Relaxed structures from a DFT study of these cases:
- Nb on Co's site in CoSi (P213)
- Nb on Si's site in CoSi (P213)

They can include metastable forms and reference structures, such as a clean host or a free molecule. Learned potentials proposed many of the starting structures, and made any amorphous part.

A periodic cell (Co107NbSi108, net moment 3.6 μB), relaxed in r2SCAN:
216
Lattice="13.1487 0 0 0 13.1487 0 0 0 13.1487" pbc="T T T"
Nb 0.615 0.615 0.615
Co 5.045 0.638 0.633
Co 9.371 0.635 0.63
Co 0.633 5.045 0.638
Co 5.033 5.032 0.64
Co 9.401 5.025 0.638
Co 0.63 9.371 0.635
Co 5.032 9.394 0.636
Co 9.397 9.394 0.636
Si 5.904 2.89 0.685
Si 10.249 2.888 0.681
Si 1.579 3 0.711
Si 1.513 7.255 0.687
Si 5.897 7.258 0.686
Si 10.27 7.254 0.682
Si 1.549 11.478 0.705
Si 5.895 11.635 0.685
Si 10.244 11.628 0.681
Si 7.255 0.687 1.513
Si 11.478 0.705 1.549
Si 2.892 5.09 1.521
Si 7.264 5.072 1.508
Si 11.637 5.074 1.504
Si 2.896 9.429 1.513
Si 7.259 9.444 1.507
Si 11.629 9.43 1.503
Si 3 0.711 1.579
Co 8.123 2.834 1.557
Co 12.514 2.817 1.573
Co 3.787 2.872 1.565
Co 3.753 7.216 1.556
Co 8.129 7.212 1.554
Co 12.508 7.21 1.554
Co 3.773 11.572 1.575
Co 8.115 11.588 1.555
Co 12.502 11.571 1.578
Co 10.326 3.745 2.827
Co 5.948 3.756 2.841
Co 1.557 8.123 2.834
Co 5.939 8.123 2.833
Co 10.314 8.121 2.831
Co 1.573 12.514 2.817
Co 5.94 12.511 2.836
Si 5.09 1.521 2.892
Si 9.429 1.513 2.896
Co 1.565 3.787 2.872
Si 0.685 5.904 2.89
Si 5.076 5.895 2.884
Si 9.452 5.889 2.878
Si 0.681 10.249 2.888
Si 5.081 10.263 2.882
Si 9.443 10.261 2.877
Co 10.278 12.488 2.858
Si 0.711 1.579 3
Si 3.714 3.714 3.714
Si 8.083 3.703 3.703
Si 12.456 3.719 3.716
Co 7.218 5.937 3.749
Co 11.592 5.94 3.747
Si 3.703 8.083 3.703
Si 8.081 8.078 3.699
Si 12.459 8.08 3.7
Co 2.827 10.326 3.745
Co 7.212 10.312 3.748
Co 11.592 10.32 3.738
Si 3.716 12.456 3.719
Si 8.07 12.458 3.707
Si 12.459 12.486 3.686
Co 2.872 1.565 3.787
Co 7.216 1.556 3.753
Co 11.572 1.575 3.773
Co 2.841 5.948 3.756
Co 0.638 0.633 5.045
Co 5.032 0.64 5.033
Co 9.394 0.636 5.032
Co 0.64 5.033 5.032
Co 5.03 5.03 5.03
Co 9.405 5.024 5.023
Co 0.638 9.401 5.025
Co 5.023 9.405 5.024
Co 9.405 9.402 5.022
Si 1.521 2.892 5.09
Si 5.895 2.884 5.076
Si 10.263 2.882 5.081
Si 1.508 7.264 5.072
Si 5.893 7.262 5.071
Si 10.27 7.26 5.069
Si 1.504 11.637 5.074
Si 5.892 11.639 5.074
Si 10.268 11.637 5.073
Si 2.89 0.685 5.904
Si 7.258 0.686 5.897
Si 11.635 0.685 5.895
Co 3.756 2.841 5.948
Co 8.123 2.833 5.939
Co 12.511 2.836 5.94
Si 2.884 5.076 5.895
Si 7.262 5.071 5.893
Si 11.639 5.074 5.892
Co 3.749 7.218 5.937
Co 8.127 7.214 5.936
Co 12.508 7.215 5.934
Si 7.26 9.448 5.89
Si 2.878 9.452 5.889
Si 11.64 9.451 5.884
Co 3.747 11.592 5.94
Co 8.122 11.592 5.939
Co 12.507 11.596 5.93
Co 5.937 3.749 7.218
Co 10.312 3.748 7.212
Co 1.556 3.753 7.216
Co 1.554 8.129 7.212
Co 5.936 8.127 7.214
Co 10.316 8.127 7.21
Co 1.554 12.508 7.21
Co 5.934 12.508 7.215
Co 10.309 12.507 7.209
Si 0.687 1.513 7.255
Si 5.072 1.508 7.264
Si 9.444 1.507 7.259
Si 0.686 5.897 7.258
Si 5.071 5.893 7.262
Si 9.448 5.89 7.26
Si 0.682 10.27 7.254
Si 5.069 10.27 7.26
Si 9.445 10.266 7.255
Co 2.834 1.557 8.123
Co 7.212 1.554 8.129
Co 11.588 1.555 8.115
Si 3.703 3.703 8.083
Si 8.078 3.699 8.081
Si 12.458 3.707 8.07
Co 2.833 5.939 8.123
Co 7.214 5.936 8.127
Co 11.592 5.939 8.122
Si 3.699 8.081 8.078
Si 8.078 8.078 8.078
Si 12.461 8.078 8.073
Co 2.831 10.314 8.121
Co 7.21 10.316 8.127
Co 11.589 10.31 8.117
Si 3.7 12.459 8.08
Si 8.073 12.461 8.078
Si 12.454 12.457 8.064
Co 0.635 0.63 9.371
Co 5.025 0.638 9.401
Co 9.394 0.636 9.397
Si 1.513 2.896 9.429
Si 10.261 2.877 9.443
Co 0.636 5.032 9.394
Co 5.024 5.023 9.405
Co 9.402 5.022 9.405
Si 1.507 7.259 9.444
Si 5.89 7.26 9.448
Si 10.266 7.255 9.445
Co 0.636 9.397 9.394
Co 5.022 9.405 9.402
Co 9.397 9.397 9.397
Si 1.503 11.629 9.43
Si 10.254 11.632 9.431
Si 5.889 2.878 9.452
Si 5.884 11.64 9.451
Si 2.888 0.681 10.249
Si 11.628 0.681 10.244
Si 7.254 0.682 10.27
Co 3.745 2.827 10.326
Co 8.121 2.831 10.314
Co 12.488 2.858 10.278
Si 2.882 5.081 10.263
Si 7.26 5.069 10.27
Si 11.637 5.073 10.268
Co 3.748 7.212 10.312
Co 8.127 7.21 10.316
Co 12.507 7.209 10.309
Si 2.877 9.443 10.261
Si 7.255 9.445 10.266
Si 11.632 9.431 10.254
Co 3.738 11.592 10.32
Co 8.117 11.589 10.31
Co 12.5 11.568 10.28
Si 0.705 1.549 11.478
Si 5.074 1.504 11.637
Si 9.43 1.503 11.629
Co 5.94 3.747 11.592
Co 10.32 3.738 11.592
Co 1.575 3.773 11.572
Si 0.685 5.895 11.635
Si 5.074 5.892 11.639
Si 9.451 5.884 11.64
Co 1.555 8.115 11.588
Co 5.939 8.122 11.592
Co 10.31 8.117 11.589
Si 0.681 10.244 11.628
Si 5.073 10.268 11.637
Si 9.431 10.254 11.632
Co 1.578 12.502 11.571
Co 5.93 12.507 11.596
Co 10.28 12.5 11.568
Si 12.38 12.38 12.38
Co 2.817 1.573 12.514
Co 7.21 1.554 12.508
Co 11.571 1.578 12.502
Si 3.719 3.716 12.456
Si 8.08 3.7 12.459
Si 12.486 3.686 12.459
Co 2.836 5.94 12.511
Co 7.215 5.934 12.508
Co 11.596 5.93 12.507
Si 3.707 8.07 12.458
Si 8.078 8.073 12.461
Si 12.457 8.064 12.454
Co 2.858 10.278 12.488
Co 7.209 10.309 12.507
Co 11.568 10.28 12.5
Si 3.686 12.459 12.486
Si 8.064 12.454 12.457

A periodic cell (Co108NbSi107), relaxed in r2SCAN:
216
Lattice="13.1487 0 0 0 13.1487 0 0 0 13.1487" pbc="T T T"
Co 0.624 0.624 0.624
Co 5.024 0.632 0.626
Co 9.399 0.636 0.633
Si 1.473 2.858 0.646
Co 0.626 5.024 0.632
Co 9.407 5.024 0.637
Co 0.633 9.399 0.636
Co 5.024 9.405 0.64
Co 9.402 9.405 0.64
Si 5.899 2.871 0.667
Si 10.269 2.875 0.677
Co 5.02 5.014 0.656
Si 1.501 7.258 0.685
Si 5.888 7.26 0.691
Si 10.272 7.261 0.684
Si 1.495 11.628 0.675
Si 5.889 11.64 0.684
Si 10.266 11.639 0.682
Si 2.858 0.646 1.473
Si 7.258 0.685 1.501
Si 11.628 0.675 1.495
Co 3.709 2.779 1.468
Co 8.135 2.826 1.55
Co 12.482 2.816 1.531
Si 2.851 5.06 1.49
Si 7.274 5.075 1.502
Si 11.639 5.067 1.503
Co 12.501 7.218 1.549
Si 2.875 9.451 1.502
Si 7.26 9.454 1.506
Si 11.639 9.451 1.504
Co 3.742 11.586 1.544
Co 12.501 11.59 1.547
Co 3.738 7.217 1.556
Co 8.131 7.218 1.558
Co 8.124 11.596 1.554
Co 1.468 3.709 2.779
Co 5.987 3.73 2.825
Co 10.319 3.744 2.828
Co 1.55 8.135 2.826
Co 5.941 8.135 2.837
Co 10.32 8.13 2.831
Co 1.531 12.482 2.816
Co 5.932 12.512 2.829
Co 10.312 12.507 2.829
Si 0.646 1.473 2.858
Si 5.06 1.49 2.851
Si 9.451 1.502 2.875
Si 0.667 5.899 2.871
Si 5.108 5.921 2.885
Si 9.46 5.892 2.877
Si 0.677 10.269 2.875
Si 5.07 10.279 2.875
Si 9.449 10.274 2.877
Co 2.779 1.468 3.709
Co 11.586 1.544 3.742
Co 7.217 1.556 3.738
Nb 3.73 3.73 3.73
Si 8.111 3.697 3.702
Si 12.452 3.692 3.693
Co 11.599 5.938 3.746
Co 2.825 5.987 3.73
Si 3.702 8.111 3.697
Si 8.091 8.091 3.7
Si 12.463 8.084 3.697
Co 2.828 10.319 3.744
Co 7.211 10.323 3.746
Co 11.591 10.316 3.745
Si 3.693 12.452 3.692
Si 8.078 12.468 3.696
Si 12.454 12.455 3.695
Co 7.238 5.947 3.755
Co 0.632 0.626 5.024
Co 9.405 0.64 5.024
Co 5.014 0.656 5.02
Co 0.656 5.02 5.014
Co 9.42 5.026 5.027
Co 0.637 9.407 5.024
Co 5.027 9.42 5.026
Co 9.409 9.412 5.025
Si 1.49 2.851 5.06
Si 5.921 2.885 5.108
Si 10.279 2.875 5.07
Co 5.13 5.13 5.13
Si 1.502 7.274 5.075
Si 5.925 7.308 5.084
Si 10.282 7.267 5.071
Si 1.503 11.639 5.067
Si 10.27 11.645 5.069
Si 5.888 11.656 5.067
Si 2.871 0.667 5.899
Si 7.26 0.691 5.888
Si 11.64 0.684 5.889
Co 8.135 2.837 5.941
Co 12.512 2.829 5.932
Si 2.885 5.108 5.921
Si 7.308 5.084 5.925
Si 11.656 5.067 5.888
Co 3.755 7.238 5.947
Co 8.149 7.234 5.946
Co 12.515 7.213 5.938
Si 2.877 9.46 5.892
Si 7.267 9.465 5.897
Si 11.644 9.454 5.89
Co 3.746 11.599 5.938
Co 8.127 11.605 5.935
Co 12.508 11.596 5.936
Co 3.73 2.825 5.987
Co 1.556 3.738 7.217
Co 10.323 3.746 7.211
Co 5.947 3.755 7.238
Co 1.558 8.131 7.218
Co 5.946 8.149 7.234
Co 10.326 8.133 7.218
Co 1.549 12.501 7.218
Co 5.938 12.515 7.213
Co 10.318 12.511 7.214
Si 0.685 1.501 7.258
Si 5.075 1.502 7.274
Si 9.454 1.506 7.26
Si 0.691 5.888 7.26
Si 5.084 5.925 7.308
Si 9.465 5.897 7.267
Si 0.684 10.272 7.261
Si 5.071 10.282 7.267
Si 9.453 10.277 7.262
Co 2.826 1.55 8.135
Co 7.218 1.558 8.131
Co 11.596 1.554 8.124
Si 3.697 3.702 8.111
Si 8.091 3.7 8.091
Si 12.468 3.696 8.078
Co 2.837 5.941 8.135
Co 7.234 5.946 8.149
Co 11.605 5.935 8.127
Si 3.7 8.091 8.091
Si 8.089 8.089 8.089
Si 12.467 8.081 8.082
Co 2.831 10.32 8.13
Co 7.218 10.326 8.133
Co 11.597 10.318 8.128
Si 3.697 12.463 8.084
Si 8.082 12.467 8.081
Si 12.461 12.461 8.079
Co 0.636 0.633 9.399
Co 5.024 0.637 9.407
Co 9.405 0.64 9.402
Si 10.274 2.877 9.449
Co 0.64 5.024 9.405
Co 5.026 5.027 9.42
Co 9.412 5.025 9.409
Co 0.64 9.402 9.405
Co 5.025 9.409 9.412
Co 9.408 9.408 9.408
Si 1.502 2.875 9.451
Si 5.892 2.877 9.46
Si 1.506 7.26 9.454
Si 5.897 7.267 9.465
Si 10.277 7.262 9.453
Si 1.504 11.639 9.451
Si 5.89 11.644 9.454
Si 10.271 11.643 9.45
Si 2.875 0.677 10.269
Si 7.261 0.684 10.272
Si 11.639 0.682 10.266
Co 3.744 2.828 10.319
Co 8.13 2.831 10.32
Co 12.507 2.829 10.312
Si 2.875 5.07 10.279
Si 7.267 5.071 10.282
Si 11.645 5.069 10.27
Co 3.746 7.211 10.323
Co 8.133 7.218 10.326
Co 12.511 7.214 10.318
Si 2.877 9.449 10.274
Si 7.262 9.453 10.277
Si 11.643 9.45 10.271
Co 3.745 11.591 10.316
Co 8.128 11.597 10.318
Co 12.508 11.593 10.315
Si 0.675 1.495 11.628
Si 5.067 1.503 11.639
Si 9.451 1.504 11.639
Co 1.544 3.742 11.586
Co 5.938 3.746 11.599
Co 10.316 3.745 11.591
Si 0.684 5.889 11.64
Si 9.454 5.89 11.644
Co 1.554 8.124 11.596
Co 5.935 8.127 11.605
Co 10.318 8.128 11.597
Si 0.682 10.266 11.639
Si 5.069 10.27 11.645
Si 9.45 10.271 11.643
Co 1.547 12.501 11.59
Co 5.936 12.508 11.596
Co 10.315 12.508 11.593
Si 5.067 5.888 11.656
Co 2.816 1.531 12.482
Co 7.218 1.549 12.501
Co 11.59 1.547 12.501
Si 3.692 3.693 12.452
Si 8.084 3.697 12.463
Si 12.455 3.695 12.454
Co 2.829 5.932 12.512
Co 7.213 5.938 12.515
Co 11.596 5.936 12.508
Si 3.696 8.078 12.468
Si 8.081 8.082 12.467
Si 12.461 8.079 12.461
Co 2.829 10.312 12.507
Co 7.214 10.318 12.511
Co 11.593 10.315 12.508
Si 3.695 12.454 12.455
Si 8.079 12.461 12.461
Si 12.455 12.455 12.455
